Relaxed structures: amorphous Al0.5Si0.5O0.7N0.7 on 4H-SiC

The learned potential PET-MAD made the insulator by melting and quenching. DFT then relaxed each cell, the stacks only partly.

A periodic stack with two interfaces, and hydrogen caps where the channel is cut (Al26C120H24N42O40Si146), relaxed in r2SCAN:
398
Lattice="9.2284 5.328 0 -9.2284 5.328 0 0 0 45.574" pbc="T T T"
Si 1.52 2.625 0.029
Si -3.082 5.28 -0.004
Si 3.116 5.343 0.088
Si 1.491 7.959 0.068
Si 4.525 8.031 0.159
C 6.118 7.118 0.546
C -0.02 1.748 0.642
C 3.07 1.782 0.648
C -7.682 4.436 0.571
C -1.513 4.428 0.557
C 1.566 4.422 0.604
C -0.015 7.034 0.587
C -3.117 7.07 0.569
C -1.547 9.724 0.6
C 4.646 4.446 0.668
C -4.62 4.451 0.69
C 3.04 7.106 0.725
Si -3.077 1.778 2.504
Si -0.004 1.77 2.511
Si 3.075 1.778 2.522
Si -7.69 4.443 2.495
Si -1.524 4.442 2.476
Si 1.539 4.439 2.5
Si 4.625 4.435 2.535
Si -3.084 7.098 2.485
Si -0.007 7.081 2.487
Si -1.541 9.756 2.491
Si -4.616 4.447 2.55
Si 3.067 7.103 2.571
C -1.538 0.888 3.142
C 1.538 0.888 3.142
C -6.152 3.552 3.142
C -3.076 3.552 3.142
C 0 3.552 3.142
C 3.076 3.552 3.142
C 6.152 3.552 3.142
C -4.614 6.216 3.142
C -1.538 6.216 3.142
C 1.538 6.216 3.142
C 4.614 6.216 3.142
C 0 8.88 3.142
Si -1.538 0.888 5.036
Si 1.538 0.888 5.036
Si -6.152 3.552 5.036
Si -3.076 3.552 5.036
Si 0 3.552 5.036
Si 3.076 3.552 5.036
Si 6.152 3.552 5.036
Si -4.614 6.216 5.036
Si -1.538 6.216 5.036
Si 1.538 6.216 5.036
Si 4.614 6.216 5.036
Si 0 8.88 5.036
C -3.076 1.776 5.666
C 0 1.776 5.666
C 3.076 1.776 5.666
C -7.69 4.44 5.666
C -4.614 4.44 5.666
C -1.538 4.44 5.666
C 1.538 4.44 5.666
C 4.614 4.44 5.666
C 7.69 4.44 5.666
C -3.076 7.104 5.666
C 0 7.104 5.666
C 3.076 7.104 5.666
Si -3.076 1.776 7.554
Si 0 1.776 7.554
Si 3.076 1.776 7.554
Si -7.69 4.44 7.554
Si -4.614 4.44 7.554
Si -1.538 4.44 7.554
Si 1.538 4.44 7.554
Si 4.614 4.44 7.554
Si 7.69 4.44 7.554
Si -3.076 7.104 7.554
Si 0 7.104 7.554
Si 3.076 7.104 7.554
C 0 0 8.178
C -4.614 2.664 8.178
C -1.538 2.664 8.178
C 1.538 2.664 8.178
C 4.614 2.664 8.178
C -6.152 5.328 8.178
C -3.076 5.328 8.178
C 0 5.328 8.178
C 3.076 5.328 8.178
C 6.152 5.328 8.178
C -1.538 7.992 8.178
C 1.538 7.992 8.178
Si 0 0 10.071
Si -4.614 2.664 10.071
Si -1.538 2.664 10.071
Si 1.538 2.664 10.071
Si 4.614 2.664 10.071
Si -6.152 5.328 10.071
Si -3.076 5.328 10.071
Si 0 5.328 10.071
Si 3.076 5.328 10.071
Si 6.152 5.328 10.071
Si -1.538 7.992 10.071
Si 1.538 7.992 10.071
C -3.076 1.776 10.702
C 0 1.776 10.702
C 3.076 1.776 10.702
C -7.69 4.44 10.702
C -4.614 4.44 10.702
C -1.538 4.44 10.702
C 1.538 4.44 10.702
C 4.614 4.44 10.702
C 7.69 4.44 10.702
C -3.076 7.104 10.702
C 0 7.104 10.702
C 3.076 7.104 10.702
H -3.076 1.776 11.772
H 0 1.776 11.772
H 3.076 1.776 11.772
H -7.69 4.44 11.772
H -4.614 4.44 11.772
H -1.538 4.44 11.772
H 1.538 4.44 11.772
H 4.614 4.44 11.772
H 7.69 4.44 11.772
H -3.076 7.104 11.772
H 0 7.104 11.772
H 3.076 7.104 11.772
H -3.076 1.776 15.632
H 0 1.776 15.632
H 3.076 1.776 15.632
H -7.69 4.44 15.632
H -4.614 4.44 15.632
H -1.538 4.44 15.632
H 1.538 4.44 15.632
H 4.614 4.44 15.632
H 7.69 4.44 15.632
H -3.076 7.104 15.632
H 0 7.104 15.632
H 3.076 7.104 15.632
C -3.076 1.776 16.702
C 0 1.776 16.702
C 3.076 1.776 16.702
C -7.69 4.44 16.702
C -4.614 4.44 16.702
C -1.538 4.44 16.702
C 1.538 4.44 16.702
C 4.614 4.44 16.702
C 7.69 4.44 16.702
C -3.076 7.104 16.702
C 0 7.104 16.702
C 3.076 7.104 16.702
Si 0 0 17.333
Si -4.614 2.664 17.333
Si -1.538 2.664 17.333
Si 1.538 2.664 17.333
Si 4.614 2.664 17.333
Si -6.152 5.328 17.333
Si -3.076 5.328 17.333
Si 0 5.328 17.333
Si 3.076 5.328 17.333
Si 6.152 5.328 17.333
Si -1.538 7.992 17.333
Si 1.538 7.992 17.333
C 0 0 19.227
C -4.614 2.664 19.227
C -1.538 2.664 19.227
C 1.538 2.664 19.227
C 4.614 2.664 19.227
C -6.152 5.328 19.227
C -3.076 5.328 19.227
C 0 5.328 19.227
C 3.076 5.328 19.227
C 6.152 5.328 19.227
C -1.538 7.992 19.227
C 1.538 7.992 19.227
Si -3.076 1.776 19.85
Si 0 1.776 19.85
Si 3.076 1.776 19.85
Si -7.69 4.44 19.85
Si -4.614 4.44 19.85
Si -1.538 4.44 19.85
Si 1.538 4.44 19.85
Si 4.614 4.44 19.85
Si 7.69 4.44 19.85
Si -3.076 7.104 19.85
Si 0 7.104 19.85
Si 3.076 7.104 19.85
C -3.076 1.776 21.738
C 0 1.776 21.738
C 3.076 1.776 21.738
C -7.69 4.44 21.738
C -4.614 4.44 21.738
C -1.538 4.44 21.738
C 1.538 4.44 21.738
C 4.614 4.44 21.738
C 7.69 4.44 21.738
C -3.076 7.104 21.738
C 0 7.104 21.738
C 3.076 7.104 21.738
Si -1.538 0.888 22.369
Si 1.538 0.888 22.369
Si -6.152 3.552 22.369
Si -3.076 3.552 22.369
Si 0 3.552 22.369
Si 3.076 3.552 22.369
Si 6.152 3.552 22.369
Si -4.614 6.216 22.369
Si -1.538 6.216 22.369
Si 1.538 6.216 22.369
Si 4.614 6.216 22.369
Si 0 8.88 22.369
C -1.538 0.888 24.262
C 1.538 0.888 24.262
C -6.152 3.552 24.262
C -3.076 3.552 24.262
C 0 3.552 24.262
C 3.076 3.552 24.262
C 6.152 3.552 24.262
C -4.614 6.216 24.262
C -1.538 6.216 24.262
C 1.538 6.216 24.262
C 4.614 6.216 24.262
C 0 8.88 24.262
Si 0.001 7.11 24.848
Si -3.072 1.774 24.884
Si -0.002 1.767 24.89
Si 3.077 1.785 24.906
Si -4.623 4.438 24.923
Si -1.535 4.435 24.862
Si 1.539 4.446 24.887
Si 4.616 4.44 24.897
Si -7.683 4.45 24.943
Si 7.687 4.451 24.876
Si -3.076 7.104 24.875
Si 3.084 7.097 24.928
C -1.527 4.44 26.732
C 7.676 4.475 26.742
C 0.003 7.138 26.698
C -3.064 1.786 26.767
C -0.005 1.758 26.762
C 3.079 1.831 26.801
C 4.624 4.444 26.792
C 1.523 4.469 26.77
C -3.066 7.107 26.752
C -4.627 4.445 26.851
C -7.666 4.469 26.916
C 3.102 7.085 26.865
Si -0.016 5.376 27.271
Si -1.536 8.039 27.319
Si -1.516 2.669 27.37
Si 1.482 2.691 27.407
Si -3.061 5.335 27.372
Si 6.14 5.344 27.385
Si -4.573 8.001 27.392
Si 1.55 7.977 27.401
Si -4.578 2.651 27.47
Si 3.069 5.268 27.506
Si 9.193 5.335 27.495
Si -6.113 5.427 27.526
O -2.924 5.303 28.973
O -0.258 5.603 28.972
O 1.355 7.717 29.01
N -1.363 8.197 29.024
N 1.207 2.758 29.075
O -5.938 5.785 29.14
O 4.902 7.788 29.106
O -4.388 7.976 29.085
N -1.587 2.713 29.151
N 3.091 4.899 29.172
N 6.151 5.362 29.21
N 8.932 5.396 29.213
Si -0.075 7.229 29.621
Al -1.598 4.533 29.742
Si -2.979 1.821 29.83
Si 7.621 4.433 29.798
Al 0.014 1.7 30.012
Si 2.088 3.818 30.043
Al 4.563 4.434 30.202
Si -5.134 6.832 30.174
N 3.23 2.827 30.959
O 1.163 4.548 31.148
N -0.177 7.113 31.237
N -4.281 5.927 31.28
N -2.599 1.83 31.442
N 7.209 4.172 31.438
O -1.626 4.619 31.518
O 4.535 5.398 31.736
N 0.263 1.801 31.857
Al 0.63 5.802 32.196
Si -1.032 8.262 32.244
Al -1.338 2.843 32.335
Al 6.254 5.599 32.335
Si -2.921 5.658 32.253
Al 2.167 2.271 32.446
Al -5.28 4.62 32.499
O -6.744 5.789 32.636
N 3.286 8.266 32.723
Al 3.455 6.478 32.832
Al -8.564 5.518 32.948
N -2.098 7.035 32.97
N 0.181 9.086 33.071
O -3.587 4.512 33.172
N 1.657 6.257 33.592
Al 1.716 8.253 33.734
O -0.939 3.332 33.993
N 1.909 3.265 33.959
O 6.32 6.091 34.039
O 3.949 5.443 34.348
N 0.429 0.905 34.654
Si 0.522 2.616 34.701
Si -2.097 7.01 34.692
Al 2.27 4.879 34.804
O -3.45 6.155 35.044
O -0.893 6.057 35.209
Si 5.181 6.116 35.211
O -2.05 8.511 35.258
N 2.088 9.298 35.323
Al -1.15 4.389 35.609
Si -8.183 5.256 35.894
N 4.43 7.395 36.147
N 0.224 3.384 36.168
Si -5.87 3.443 36.35
Al 7.316 4.42 36.415
Si -3.662 5.594 36.547
O 2.411 5.037 36.616
N 5.774 5.38 36.672
N -2.458 4.401 36.927
N -5.128 4.885 36.946
O 1.746 1.197 37.027
N -0.178 10.006 37.009
O -3.625 7.135 37.193
Si 4.819 6.473 37.646
Al 0.671 2.585 37.65
O 2.62 8.082 37.653
Al -6.01 6.043 38.025
Si 2.153 4.998 38.187
Si -2.356 3.403 38.271
O -3.432 2.155 38.539
Si -3.332 7.52 38.745
Si 0.303 9.898 38.658
N -0.789 2.951 38.833
O 1.965 3.323 38.782
O 0.69 5.51 38.786
O -7.207 5.002 38.931
N 3.565 5.749 38.968
O -1.868 6.882 38.963
Si 2.345 8.664 39.115
O 6.097 3.771 39.153
N -4.807 6.742 39.302
N 0.712 8.394 39.403
Al -0.229 6.902 39.457
N 8.56 5.486 39.585
O -2.64 4.22 39.784
O 3.68 8.512 39.947
Al -0.78 4.434 40.194
Al -0.909 1.744 40.283
Al 7.069 4.718 40.289
Al 1.827 3.027 40.626
Al -4.095 3.698 40.615
Si 3.339 5.719 40.732
Si -4.823 6.67 40.961
O 2.049 4.702 41.059
N -0.566 6.093 41.143
O 6.902 6.42 41.191
N 0.032 3.034 41.363
N 2.954 1.963 41.565
O 4.553 4.946 41.592
O -4.76 5.071 41.578
O -3.443 7.171 41.566
O -1.59 9.037 41.586
N 2.577 6.921 41.737
Al -1.793 7.261 42.072
O -3.747 3.071 42.23
Al 0.946 5.817 42.157
Al -2.673 1.714 42.799
Si 0.056 3.227 43.15
Si -4.572 4.503 43.163
Si 4.585 4.6 43.224
Si 2.974 1.881 43.26
Si 2.957 7.166 43.328
Al -1.45 9.569 43.252
N 0.242 4.911 43.658
N 6.147 5.295 43.739
N -1.393 2.552 43.797
N 4.254 2.998 43.842
N -1.552 7.844 43.812
N 1.475 2.454 43.87
O -3.228 5.01 43.937
N -5.833 5.575 43.854
O -0.151 10.511 43.91
O -5.164 2.992 44.042
N 3.428 5.65 43.976
O 1.589 7.723 44.002
Si 0.057 5.254 45.386
Si -1.524 2.643 45.513
Si -1.553 7.89 45.478
Si -0.016 10.631 45.525
Si 4.582 2.702 45.554
Si 6.164 5.317 45.565
Si -6.126 5.36 45.568

A periodic stack with two interfaces, and hydrogen caps where the channel is cut (Al26C120H24N42O40Si146), relaxed in r2SCAN:
398
Lattice="9.2284 5.328 0 -9.2284 5.328 0 0 0 46.896" pbc="T T T"
Si -3.07 5.383 0.008
Si 3.099 5.354 0.042
Si -4.58 2.727 0.1
Si 1.572 2.718 0.051
Si 1.517 8.008 0.307
C -0.027 7.113 0.549
C 0.027 1.8 0.586
C 3.073 1.807 0.639
C 4.627 4.443 0.583
C 7.664 4.446 0.561
C -7.743 4.472 0.556
C -4.642 4.488 0.629
C -1.523 4.455 0.617
C 3.093 7.144 0.647
C -3.072 1.793 0.683
C 1.556 4.472 0.675
C -3.082 7.125 0.665
Si -3.069 1.777 2.534
Si 0.003 1.779 2.496
Si 3.084 1.782 2.509
Si -1.533 4.44 2.501
Si 1.543 4.438 2.538
Si 4.624 4.429 2.492
Si 7.678 4.437 2.47
Si -7.704 4.451 2.522
Si -4.617 4.457 2.512
Si -3.08 7.112 2.502
Si -0.016 7.104 2.509
Si 3.083 7.108 2.562
C -1.538 0.888 3.142
C 1.538 0.888 3.142
C -6.152 3.552 3.142
C -3.076 3.552 3.142
C 0 3.552 3.142
C 3.076 3.552 3.142
C 6.152 3.552 3.142
C -4.614 6.216 3.142
C -1.538 6.216 3.142
C 1.538 6.216 3.142
C 4.614 6.216 3.142
C 0 8.88 3.142
Si -1.538 0.888 5.036
Si 1.538 0.888 5.036
Si -6.152 3.552 5.036
Si -3.076 3.552 5.036
Si 0 3.552 5.036
Si 3.076 3.552 5.036
Si 6.152 3.552 5.036
Si -4.614 6.216 5.036
Si -1.538 6.216 5.036
Si 1.538 6.216 5.036
Si 4.614 6.216 5.036
Si 0 8.88 5.036
C -3.076 1.776 5.666
C 0 1.776 5.666
C 3.076 1.776 5.666
C -7.69 4.44 5.666
C -4.614 4.44 5.666
C -1.538 4.44 5.666
C 1.538 4.44 5.666
C 4.614 4.44 5.666
C 7.69 4.44 5.666
C -3.076 7.104 5.666
C 0 7.104 5.666
C 3.076 7.104 5.666
Si -3.076 1.776 7.554
Si 0 1.776 7.554
Si 3.076 1.776 7.554
Si -7.69 4.44 7.554
Si -4.614 4.44 7.554
Si -1.538 4.44 7.554
Si 1.538 4.44 7.554
Si 4.614 4.44 7.554
Si 7.69 4.44 7.554
Si -3.076 7.104 7.554
Si 0 7.104 7.554
Si 3.076 7.104 7.554
C 0 0 8.178
C -4.614 2.664 8.178
C -1.538 2.664 8.178
C 1.538 2.664 8.178
C 4.614 2.664 8.178
C -6.152 5.328 8.178
C -3.076 5.328 8.178
C 0 5.328 8.178
C 3.076 5.328 8.178
C 6.152 5.328 8.178
C -1.538 7.992 8.178
C 1.538 7.992 8.178
Si 0 0 10.071
Si -4.614 2.664 10.071
Si -1.538 2.664 10.071
Si 1.538 2.664 10.071
Si 4.614 2.664 10.071
Si -6.152 5.328 10.071
Si -3.076 5.328 10.071
Si 0 5.328 10.071
Si 3.076 5.328 10.071
Si 6.152 5.328 10.071
Si -1.538 7.992 10.071
Si 1.538 7.992 10.071
C -3.076 1.776 10.702
C 0 1.776 10.702
C 3.076 1.776 10.702
C -7.69 4.44 10.702
C -4.614 4.44 10.702
C -1.538 4.44 10.702
C 1.538 4.44 10.702
C 4.614 4.44 10.702
C 7.69 4.44 10.702
C -3.076 7.104 10.702
C 0 7.104 10.702
C 3.076 7.104 10.702
H -3.076 1.776 11.772
H 0 1.776 11.772
H 3.076 1.776 11.772
H -7.69 4.44 11.772
H -4.614 4.44 11.772
H -1.538 4.44 11.772
H 1.538 4.44 11.772
H 4.614 4.44 11.772
H 7.69 4.44 11.772
H -3.076 7.104 11.772
H 0 7.104 11.772
H 3.076 7.104 11.772
H -3.076 1.776 15.632
H 0 1.776 15.632
H 3.076 1.776 15.632
H -7.69 4.44 15.632
H -4.614 4.44 15.632
H -1.538 4.44 15.632
H 1.538 4.44 15.632
H 4.614 4.44 15.632
H 7.69 4.44 15.632
H -3.076 7.104 15.632
H 0 7.104 15.632
H 3.076 7.104 15.632
C -3.076 1.776 16.702
C 0 1.776 16.702
C 3.076 1.776 16.702
C -7.69 4.44 16.702
C -4.614 4.44 16.702
C -1.538 4.44 16.702
C 1.538 4.44 16.702
C 4.614 4.44 16.702
C 7.69 4.44 16.702
C -3.076 7.104 16.702
C 0 7.104 16.702
C 3.076 7.104 16.702
Si 0 0 17.333
Si -4.614 2.664 17.333
Si -1.538 2.664 17.333
Si 1.538 2.664 17.333
Si 4.614 2.664 17.333
Si -6.152 5.328 17.333
Si -3.076 5.328 17.333
Si 0 5.328 17.333
Si 3.076 5.328 17.333
Si 6.152 5.328 17.333
Si -1.538 7.992 17.333
Si 1.538 7.992 17.333
C 0 0 19.227
C -4.614 2.664 19.227
C -1.538 2.664 19.227
C 1.538 2.664 19.227
C 4.614 2.664 19.227
C -6.152 5.328 19.227
C -3.076 5.328 19.227
C 0 5.328 19.227
C 3.076 5.328 19.227
C 6.152 5.328 19.227
C -1.538 7.992 19.227
C 1.538 7.992 19.227
Si -3.076 1.776 19.85
Si 0 1.776 19.85
Si 3.076 1.776 19.85
Si -7.69 4.44 19.85
Si -4.614 4.44 19.85
Si -1.538 4.44 19.85
Si 1.538 4.44 19.85
Si 4.614 4.44 19.85
Si 7.69 4.44 19.85
Si -3.076 7.104 19.85
Si 0 7.104 19.85
Si 3.076 7.104 19.85
C -3.076 1.776 21.738
C 0 1.776 21.738
C 3.076 1.776 21.738
C -7.69 4.44 21.738
C -4.614 4.44 21.738
C -1.538 4.44 21.738
C 1.538 4.44 21.738
C 4.614 4.44 21.738
C 7.69 4.44 21.738
C -3.076 7.104 21.738
C 0 7.104 21.738
C 3.076 7.104 21.738
Si -1.538 0.888 22.369
Si 1.538 0.888 22.369
Si -6.152 3.552 22.369
Si -3.076 3.552 22.369
Si 0 3.552 22.369
Si 3.076 3.552 22.369
Si 6.152 3.552 22.369
Si -4.614 6.216 22.369
Si -1.538 6.216 22.369
Si 1.538 6.216 22.369
Si 4.614 6.216 22.369
Si 0 8.88 22.369
C -1.538 0.888 24.262
C 1.538 0.888 24.262
C -6.152 3.552 24.262
C -3.076 3.552 24.262
C 0 3.552 24.262
C 3.076 3.552 24.262
C 6.152 3.552 24.262
C -4.614 6.216 24.262
C -1.538 6.216 24.262
C 1.538 6.216 24.262
C 4.614 6.216 24.262
C 0 8.88 24.262
Si -1.536 9.768 24.848
Si -3.073 1.775 24.868
Si 0.008 1.777 24.902
Si -4.615 4.434 24.892
Si -1.531 4.44 24.878
Si 1.537 4.43 24.915
Si 4.607 4.434 24.92
Si -6.145 7.097 24.913
Si -3.088 7.106 24.879
Si 0.002 7.107 24.896
Si 3.073 7.085 24.91
Si 1.536 9.757 24.892
C -3.055 1.764 26.738
C -1.524 4.437 26.739
C -1.546 9.755 26.713
C 0.012 1.753 26.807
C -4.61 4.401 26.785
C 1.536 4.395 26.796
C 3.075 7.037 26.799
C -6.135 7.06 26.817
C -3.1 7.103 26.76
C -0.006 7.112 26.788
C 1.529 9.729 26.774
C 4.615 4.412 26.877
Si 6.172 5.331 27.312
Si -1.563 7.991 27.298
Si -1.511 2.691 27.368
Si -6.152 5.251 27.386
Si -3.056 5.312 27.372
Si -0.002 5.321 27.419
Si 4.611 7.938 27.368
Si -0.02 10.614 27.373
Si 1.552 2.619 27.481
Si 3.046 5.253 27.53
Si -4.619 7.949 27.509
Si 1.562 7.95 27.473
O -1.623 2.786 29.003
O -6.343 5.063 29.044
N -2.907 5.521 29.035
O 6.448 5.467 29.014
O 4.739 7.836 28.989
O -1.866 8.275 28.988
N 0.06 5.458 29.102
N -0.114 10.517 29.114
N 1.74 2.414 29.211
N 1.724 7.772 29.18
N 2.83 5.031 29.291
N -4.607 7.933 29.35
Al -2.984 1.931 29.664
Si 7.696 4.485 29.704
Al -7.789 5.998 29.772
Si 1.476 6.153 29.784
Si -3.136 7.016 29.812
Si 3.006 3.358 29.977
Al -1.394 5.12 30.156
Al 2.679 8.954 30.265
N -2.186 6.586 31.14
O 7.383 4.292 31.241
O -7.439 5.065 31.235
N -2.994 1.963 31.44
O 1.268 6.307 31.371
O 4.684 5.162 31.503
N 3.568 8.107 31.603
N 2.598 3.087 31.732
N -0.549 4.238 31.689
Si 4.628 6.758 31.825
Al -1.615 2.777 32.308
Si 0.921 3.453 32.334
Al 6.03 4.42 32.346
Al 0.059 5.916 32.546
O -3.907 8.035 32.745
N 0.177 1.953 32.794
Al -7.762 5.867 32.786
Al -2.512 6.855 32.851
Si 3.599 2.496 33.165
Si 3.484 8.29 33.315
O 1.215 4.767 33.472
N 4.013 6.606 33.563
N -0.568 7.391 33.606
O 0.15 10.213 33.577
N -6.235 6.315 33.725
O 6.633 5.301 33.792
O 1.973 8.481 33.902
N -2.261 5.486 34.011
Al -0.991 0.989 34.113
N -2.237 2.558 34.066
N -4.651 4.005 34.051
Al 2.835 5.208 34.2
Si 0.385 8.696 34.166
N 3.536 3.584 34.447
Si -2.992 4.052 34.494
Al 5.64 6.639 34.53
Al -5.48 5.244 35.188
Al -1.29 6.519 35.162
O -0.777 0.773 35.846
O 0.154 8.906 35.789
O -2.344 7.719 35.862
Al 3.746 2.944 36.104
O -3.096 4.143 36.146
O 2.519 5.351 36.097
O -0.097 5.933 36.244
N 5.07 6.861 36.219
O -5.066 6.584 36.371
N -5.749 3.913 36.608
Si -0.252 10.194 36.719
Si -4.171 3.116 36.847
O 0.594 3.421 36.769
O 5.058 4.051 36.779
Si 1.01 4.99 36.831
Al 4.134 5.626 37.035
Si -2.785 8.517 37.127
Al 1.305 1.99 37.445
N -8.079 5.471 37.522
N -1.558 9.559 37.809
N 2.9 2.824 37.932
Si -6.699 4.399 37.919
Al -5.058 6.82 38.315
O -3.347 7.501 38.324
N -3.394 2.798 38.39
O 1.414 5.404 38.384
N 3.896 5.82 38.918
N -5.665 5.293 38.981
Al 2.553 4.137 39.207
N 2.291 8.533 39.198
Al 2.176 6.756 39.393
Si 5.277 6.784 39.425
Si 7.308 4.444 39.451
Si -2.845 3.694 39.775
Si -5.733 4.067 40.126
N 6.68 5.855 40.055
Al -2.96 7.065 40.075
N -2.638 5.28 40.206
O -1.901 8.464 40.325
N -4.376 2.79 40.546
O -4.687 7.199 40.477
O -1.704 2.875 40.621
N 1.553 3.637 40.618
O 0.144 1.088 41.024
O 1.641 6.281 40.954
Si -1.45 1.381 41.292
Al 1.534 2.048 41.473
Si 1.03 4.942 41.625
N -5.426 4.646 41.727
Si -4.962 6.395 41.947
Al -2.211 5.214 42.039
O -0.502 5.103 42.111
Si -4.569 3.219 42.208
N 2.864 1.719 42.641
N -3.39 6.54 42.737
O -3.139 3.767 42.848
N 7.323 6.381 42.832
O 4.153 7.248 42.985
O 1.783 4.583 43.057
Si -1.632 1.034 44.43
Al -6.2 7.065 44.435
Al 4.456 6.423 44.468
Si -3.143 6.957 44.466
Al -2.986 3.677 44.61
Si 1.723 4.63 44.63
N -4.615 7.697 45.109
N -1.821 7.829 45.058
N -1.647 2.587 45.185
O 1.796 2.98 45.229
N -3.077 5.347 45.212
N 3.074 5.473 45.22
O 8.818 5.529 45.184
O 6.071 5.645 45.168
O -4.466 2.696 45.328
O 0.32 5.17 45.264
O -6.458 5.537 45.269
Si -1.625 7.985 46.687
Si 9.14 5.369 46.799
Si -4.59 7.958 46.803
Si -1.528 2.679 46.888
Si 0.021 5.317 46.88
Si -6.189 5.382 46.852
Si 6.136 5.365 46.884
